Relaxed structures from a DFT study of the aqueous cleavage of the Si-N bond of Si(OH)3-NH2 (a cluster model of silicon nitride) by HF with H3O⁺; 3 further explicit waters, its parts already together

They can include metastable forms and fragments. Learned potentials proposed many of the starting structures.

The reactants' complex (1 F, 15 H, 1 N, 7 O and 1 Si atoms, charge +1, singlet), relaxed in B3LYP-D4 in a continuum of water:
25
pbc="F F F"
O 0.117 1.365 -1.422
Si 0.076 -0.113 -2.038
O -0.378 0.025 -3.589
O -0.727 -1.264 -1.263
N 1.819 -0.682 -2.103
F 2.941 -0.805 0.41
O -2.51 0.882 1.869
O -0.101 1.959 1.136
O -1.082 -1.397 1.345
O 1.274 -0.218 1.988
H 0.037 1.586 -0.448
H -0.539 -0.76 -4.135
H -0.85 -1.323 -0.269
H 2.26 -0.744 -1.154
H 2.411 -0.05 -2.659
H 0.487 -0.804 1.846
H -3.262 1.062 1.281
H 1.913 -1.615 -2.528
H -2.845 1.044 2.766
H 0.023 2.893 1.365
H -1.007 1.709 1.441
H -1.466 -2.219 1.687
H -1.701 -0.668 1.596
H 0.921 0.678 1.755
H 2.19 -0.54 1.126

The products' complex (1 F, 15 H, 1 N, 7 O and 1 Si atoms, charge +1, singlet), relaxed in B3LYP-D4 in a continuum of water:
25
pbc="F F F"
O -2.283 0.334 0.48
Si -1.874 -1.228 0.375
O -0.895 -1.584 -0.859
O -1.115 -1.816 1.702
N 1.929 -0.807 -0.464
F -3.278 -1.998 0.224
O 1.013 1.678 -1.526
O 1.161 -0.156 2.202
O -0.701 0.052 -2.893
O -0.143 1.91 0.942
H -1.555 0.991 0.648
H -0.892 -0.983 -1.67
H 1.907 -0.622 0.559
H 1.821 0.1 -0.963
H 2.801 -1.273 -0.733
H 1.112 -1.395 -0.695
H 1.477 2.459 -1.861
H -0.121 0.745 -2.491
H 0.613 1.937 -0.66
H 1.601 -0.165 3.066
H 0.435 -0.812 2.258
H -1.523 0.508 -3.13
H -1.615 -1.913 2.528
H 0.394 1.31 1.516
H -0.269 2.729 1.446

An intermediate (1 F, 15 H, 1 N, 7 O and 1 Si atoms, charge +1, singlet), relaxed in B3LYP-D4 in a continuum of water:
25
pbc="F F F"
O -0.057 0.695 -1.565
Si -1.198 1.082 -0.401
O -2.472 2.055 -0.82
O -1.199 0.34 1.101
N -2.215 -0.434 -1.037
F -0.23 2.388 0.184
O 2.234 1.345 1.083
O 2.125 -1.225 0.723
O -0.072 -2.071 1.718
O 1.42 -1.594 -1.705
H 0.675 1.327 -1.633
H -2.352 3 -0.642
H -0.788 0.862 1.807
H -3.095 -0.548 -0.525
H -2.459 -0.344 -2.028
H 1.411 1.809 0.826
H -1.703 -1.317 -0.941
H 2.381 1.583 2.013
H 2.156 -0.216 0.877
H 1.937 -1.38 -0.278
H 1.291 -1.587 1.205
H -0.613 -1.263 1.54
H -0.109 -2.207 2.678
H 0.831 -0.804 -1.792
H 2.101 -1.493 -2.388

An intermediate (1 F, 15 H, 1 N, 7 O and 1 Si atoms, charge +1, singlet), relaxed in B3LYP-D4 in a continuum of water:
25
pbc="F F F"
O -1.269 -0.223 -0.105
Si -0.455 0.058 -1.694
O 1.004 0.296 -0.94
O -1.459 1.305 -2.075
N 0.317 0.251 -3.461
F -0.825 -1.476 -2.101
O 0.891 1.022 3.167
O -0.548 -2.335 1.19
O -1.198 1.679 1.585
O 1.769 -0.918 1.429
H -1.261 0.546 0.585
H 1.784 0.531 -1.465
H -2.151 1.541 -1.439
H 1.061 -0.43 -3.651
H -0.392 0.114 -4.19
H 0.717 1.182 -3.625
H -0.472 1.467 2.233
H 1.283 0.294 2.627
H -2.011 1.742 2.111
H 0.353 -2.001 1.421
H -1.013 -2.444 2.035
H 0.64 0.609 4.007
H -1.047 -1.083 0.4
H 2.681 -1.245 1.395
H 1.601 -0.482 0.561
